Relaxed point defects in In7Te10 (R32)

Each is one defect in a periodic cell, named by the atoms that it adds and removes. Nearby atoms may have rearranged, and its site needn't be the most stable one. Unless it was free, the lattice is the bulk crystal's, which may come from another functional.

Cd in place of one In atom (CdIn27Te40, charge +1), loosely relaxed in r2SCAN+rVV10:
68
Lattice="-7.4991 -12.9888 0 -14.9981 0 0 0 -8.6592 -12.6777" pbc="T T T"
Te -7.384 -12.885 -12.613
Te -11.89 -19.856 -11.555
In -14.728 -19.821 -11.506
In -17.267 -16.206 -11.494
Te -10.25 -15.46 -11.54
Te -18.738 -18.625 -11.45
Te -14.361 -13.299 -11.424
In -15.216 -8.535 -11.4
In -13.05 -15.826 -11.238
In -12.024 -11.704 -11.187
In -6.26 -17.315 -11.116
In -4.354 -9.726 -11.145
Te -12.596 -9.1 -10.35
Te -8.291 -19.036 -10.175
Te -16.822 -10.541 -10.21
Te -6.242 -15.107 -9.498
Te -10.112 -12.955 -9.511
Te -6.26 -10.874 -9.537
Te -8.299 -6.976 -8.872
Te -16.782 -15.441 -8.789
Te -12.564 -16.927 -8.704
In -19.322 -16.246 -7.891
In -6.237 -8.661 -7.925
Cd -12.02 -14.319 -7.822
In -15.147 -17.481 -7.674
In -13.043 -10.187 -7.742
Te -14.369 -12.658 -7.638
Te -3.72 -7.354 -7.561
Te -10.224 -10.504 -7.521
In -17.243 -9.767 -7.499
In -14.721 -6.147 -7.534
Te -11.88 -6.117 -7.504
Te -7.397 -13.072 -6.434
Te -17.971 -12.112 -6.281
Te -14.891 -8.677 -6.254
Te -1.438 -4.392 -6.312
In -9.769 -12.115 -5.244
Te -6.792 -9.045 -5.15
Te -19.406 -15.635 -5.101
In -7.242 -15.58 -5.141
In -5.397 -11.517 -5.145
Te -11.342 -14.398 -5.041
In -13.834 -13.013 -4.867
In -7.61 -4.458 -4.888
In -4.364 -7.543 -4.785
In -11.841 -5.467 -4.718
Te -15.777 -14.855 -3.886
Te -4.979 -4.935 -3.915
Te -9.37 -6.386 -3.654
Te -13.784 -10.773 -3.273
Te -17.434 -8.658 -3.178
Te -13.732 -6.575 -3.068
Te -9.39 -10.899 -2.714
Te -20.008 -12.367 -2.457
Te -0.784 -2.477 -2.503
In -11.85 -11.861 -1.661
In -19.35 -9.774 -1.564
In -7.643 -12.851 -1.51
In -13.832 -4.297 -1.542
In -7.223 -1.724 -1.258
Te -4.388 -1.691 -1.25
Te -6.769 -8.255 -1.218
In -5.38 -5.776 -1.227
Te -11.318 -2.893 -1.245
In -9.733 -5.221 -1.119
Te -16.429 -12.917 -0.077
Te -14.916 -8.611 -0.086
Te -17.963 -5.194 -0.051

Cd in place of one In atom (CdIn27Te40, atomic moments summing to 0.6 μB), relaxed in r2SCAN+rVV10:
68
Lattice="-7.4991 -12.9888 0 -14.9981 0 0 0 -8.6592 -12.6777" pbc="T T T"
Te -7.463 -12.953 -12.602
Te -10.35 -16.193 -12.247
Te -11.945 -19.913 -11.493
In -14.781 -19.824 -11.494
In -17.274 -16.193 -11.476
Te -18.76 -18.612 -11.43
In -12.945 -15.857 -11.366
Te -14.271 -13.333 -11.41
In -15.143 -8.63 -11.339
In -6.302 -17.318 -11.119
In -11.884 -11.785 -11.109
In -4.361 -9.772 -11.122
Te -12.54 -9.165 -10.298
Te -8.296 -19.1 -10.193
Te -16.825 -10.599 -10.182
Te -6.264 -15.104 -9.501
Te -6.297 -10.869 -9.515
Te -9.969 -12.729 -9.348
Te -12.452 -16.794 -8.758
Te -16.788 -15.384 -8.79
Te -8.271 -6.871 -8.828
In -19.326 -16.217 -7.898
Cd -11.866 -14.185 -7.869
In -6.267 -8.648 -7.908
In -15.014 -17.347 -7.721
In -13.032 -10.166 -7.667
Te -14.32 -12.652 -7.61
Te -3.739 -7.35 -7.554
In -17.258 -9.77 -7.49
In -14.765 -6.128 -7.537
Te -11.926 -6.081 -7.535
Te -10.301 -10.078 -7.049
Te -7.457 -13.027 -6.378
Te -17.969 -12.119 -6.264
Te -1.478 -4.353 -6.335
Te -14.938 -8.654 -6.249
Te -19.441 -15.605 -5.106
In -7.277 -15.559 -5.137
In -9.804 -12.035 -5.121
In -5.395 -11.546 -5.111
Te -6.764 -9.054 -5.118
Te -11.323 -14.367 -5.036
In -7.566 -4.37 -4.942
In -13.819 -13.018 -4.841
In -4.364 -7.518 -4.77
In -11.853 -5.447 -4.745
Te -15.791 -14.821 -3.866
Te -4.958 -4.904 -3.904
Te -9.329 -6.315 -3.804
Te -13.743 -10.768 -3.253
Te -17.439 -8.652 -3.169
Te -13.772 -6.543 -3.114
Te -9.347 -10.944 -2.549
Te -0.783 -2.514 -2.481
Te -19.975 -12.404 -2.424
In -11.853 -11.877 -1.6
In -19.339 -9.793 -1.55
In -13.802 -4.301 -1.522
In -7.599 -12.931 -1.443
Te -6.734 -8.248 -1.238
In -5.385 -5.74 -1.214
In -9.778 -5.38 -1.164
Te -11.272 -2.973 -1.211
In -7.267 -1.782 -1.217
Te -4.425 -1.721 -1.232
Te -16.464 -12.943 -0.06
Te -14.965 -8.619 -0.068
Te -17.96 -5.178 -0.04

Cd in place of one In atom (CdIn27Te40, charge -1), relaxed in r2SCAN+rVV10:
68
Lattice="-7.4991 -12.9888 0 -14.9981 0 0 0 -8.6592 -12.6777" pbc="T T T"
Te -8.987 -8.663 -12.675
Te -7.49 -12.975 -12.632
Te -11.971 -19.923 -11.457
In -14.803 -19.829 -11.496
In -17.304 -16.18 -11.455
Te -18.779 -18.605 -11.42
In -12.907 -15.849 -11.44
Te -14.259 -13.349 -11.437
In -15.021 -8.693 -11.299
In -6.333 -17.326 -11.11
In -11.859 -11.776 -11.103
In -4.362 -9.783 -11.094
Te -12.438 -9.174 -10.293
Te -8.292 -19.15 -10.221
Te -16.82 -10.602 -10.18
Te -9.954 -13.038 -9.569
Te -6.268 -15.085 -9.53
Te -6.332 -10.868 -9.517
Te -12.441 -16.729 -8.775
Te -16.8 -15.342 -8.784
Te -8.291 -6.844 -8.826
In -19.346 -16.204 -7.91
In -11.87 -14.083 -7.898
In -6.333 -8.662 -7.881
In -15.027 -17.316 -7.739
Te -14.245 -12.581 -7.6
Cd -12.856 -10.071 -7.575
Te -3.794 -7.352 -7.566
Te -11.972 -6.049 -7.57
In -17.241 -9.737 -7.493
In -14.823 -6.167 -7.532
Te -10.4 -9.472 -6.457
Te -8.992 -17.271 -6.418
Te -7.481 -12.96 -6.394
Te -17.987 -12.106 -6.307
Te -14.979 -8.652 -6.251
In -7.307 -15.504 -5.171
In -9.796 -11.788 -5.187
Te -19.468 -15.601 -5.122
Te -11.26 -14.238 -5.1
In -5.393 -11.546 -5.106
Te -6.751 -9.043 -5.081
In -7.537 -4.341 -4.959
In -13.812 -12.957 -4.836
In -4.346 -7.526 -4.777
In -11.86 -5.462 -4.78
Te -15.768 -14.795 -3.891
Te -9.312 -6.28 -3.861
Te -4.935 -4.894 -3.916
Te -13.797 -10.776 -3.158
Te -17.434 -8.664 -3.162
Te -13.815 -6.534 -3.177
Te -9.302 -11.016 -2.468
Te -0.787 -2.525 -2.502
Te -19.958 -12.412 -2.424
In -11.837 -11.858 -1.574
In -13.805 -4.317 -1.555
In -19.339 -9.797 -1.543
In -7.562 -12.99 -1.395
Te -6.737 -8.254 -1.239
In -5.395 -5.747 -1.235
In -9.796 -5.423 -1.189
Te -11.273 -3.012 -1.236
In -7.29 -1.779 -1.227
Te -4.451 -1.715 -1.217
Te -15.004 -8.62 -0.045
Te -10.524 -7.789 0
Te -2.98 -5.178 -0.049
